Relaxed structures: ZnIn2SnP4

In ZnIn2SnP4, one In atom in 8 was replaced by Ti or Cd. All runs used one cell of 32 atoms, in which the atoms and the lattice relaxed.

ZnIn2SnP4 (I-42m), relaxed in vdW-DF3-opt2 (Quantum ESPRESSO):
{"group": "I-42m", "cell": {"a": 5.787, "c": 11.587}, "sites": [["In", "4d", 0, 0.5, 0.25], ["P", "8i", 0.2386, 0.2386, 0.8813], ["Sn", "2b", 0, 0, 0.5], ["Zn", "2a", 0, 0, 0]]}

Ti substituting for In in ZnIn2SnP4 (I-42m), 1 in 8, spin-polarized, relaxed in r2SCAN (VASP):
{"group": "I-4", "cell": {"a": 8.132, "c": 23.192}, "sites": [["In", "2a", 0, 0, 0], ["In", "2b", 0, 0, 0.5], ["In", "2c", 0, 0.5, 0.25], ["In", "4e", 0, 0, 0.2499], ["In", "4f", 0, 0.5, 0.0005], ["P", "8g", 0.0078, 0.259, 0.6865], ["P", "8g", 0.0104, 0.7496, 0.9346], ["P", "8g", 0.0105, 0.25, 0.1844], ["P", "8g", 0.011, 0.7508, 0.434], ["Sn", "8g", 0.2497, 0.2503, 0.8749], ["Ti", "2d", 0, 0.5, 0.75], ["Zn", "8g", 0.2477, 0.2509, 0.6257]]}

Ti substituting for In in ZnIn2SnP4 (I-42m), 1 in 8, spin-polarized, relaxed in PBEsol (VASP):
{"group": "I-4", "cell": {"a": 8.102, "c": 23.024}, "sites": [["In", "2a", 0, 0, 0], ["In", "2b", 0, 0, 0.5], ["In", "2c", 0, 0.5, 0.25], ["In", "4e", 0, 0, 0.2502], ["In", "4f", 0, 0.5, 0.0012], ["P", "8g", 0.0096, 0.2613, 0.6873], ["P", "8g", 0.0108, 0.2498, 0.1843], ["P", "8g", 0.0124, 0.7516, 0.4334], ["P", "8g", 0.0124, 0.749, 0.9348], ["Sn", "8g", 0.2485, 0.2513, 0.8748], ["Ti", "2d", 0, 0.5, 0.75], ["Zn", "8g", 0.2481, 0.2513, 0.626]]}

Cd substituting for In in ZnIn2SnP4 (I-42m), 1 in 8, relaxed in r2SCAN (VASP):
{"group": "I-4", "cell": {"a": 8.13, "c": 23.311}, "sites": [["Cd", "2d", 0, 0.5, 0.75], ["In", "2a", 0, 0, 0], ["In", "2b", 0, 0, 0.5], ["In", "2c", 0, 0.5, 0.25], ["In", "4e", 0, 0, 0.2509], ["In", "4f", 0, 0.5, 0.5012], ["P", "8g", 0.0098, 0.7511, 0.9339], ["P", "8g", 0.0098, 0.2496, 0.1845], ["P", "8g", 0.01, 0.7484, 0.4352], ["P", "8g", 0.0111, 0.2504, 0.6839], ["Sn", "8g", 0.2481, 0.7514, 0.6255], ["Zn", "8g", 0.2483, 0.7508, 0.375]]}

Cd substituting for In in ZnIn2SnP4 (I-42m), 1 in 8, relaxed in PBEsol (VASP):
{"group": "I-4", "cell": {"a": 8.093, "c": 23.204}, "sites": [["Cd", "2d", 0, 0.5, 0.75], ["In", "2a", 0, 0, 0], ["In", "2b", 0, 0, 0.5], ["In", "2c", 0, 0.5, 0.25], ["In", "4e", 0, 0, 0.2511], ["In", "4f", 0, 0.5, 0.5012], ["P", "8g", 0.0111, 0.2494, 0.1845], ["P", "8g", 0.0111, 0.7511, 0.9338], ["P", "8g", 0.0114, 0.7484, 0.4351], ["P", "8g", 0.0124, 0.2516, 0.6842], ["Sn", "8g", 0.2479, 0.7514, 0.6255], ["Zn", "8g", 0.2484, 0.7509, 0.3749]]}

Cd substituting for In in ZnIn2SnP4 (I-42m), 1 in 8, relaxed in vdW-DF3-opt2 (Quantum ESPRESSO):
{"group": "I-4", "cell": {"a": 8.141, "c": 23.345}, "sites": [["Cd", "2d", 0, 0.5, 0.75], ["In", "2a", 0, 0, 0], ["In", "2b", 0, 0, 0.5], ["In", "2c", 0, 0.5, 0.25], ["In", "4e", 0, 0, 0.2511], ["In", "4f", 0, 0.5, 0.5012], ["P", "8g", 0.0116, 0.2494, 0.1845], ["P", "8g", 0.0117, 0.7511, 0.9338], ["P", "8g", 0.0119, 0.7484, 0.435], ["P", "8g", 0.0127, 0.2517, 0.6841], ["Sn", "8g", 0.248, 0.7513, 0.6255], ["Zn", "8g", 0.2485, 0.751, 0.3749]]}
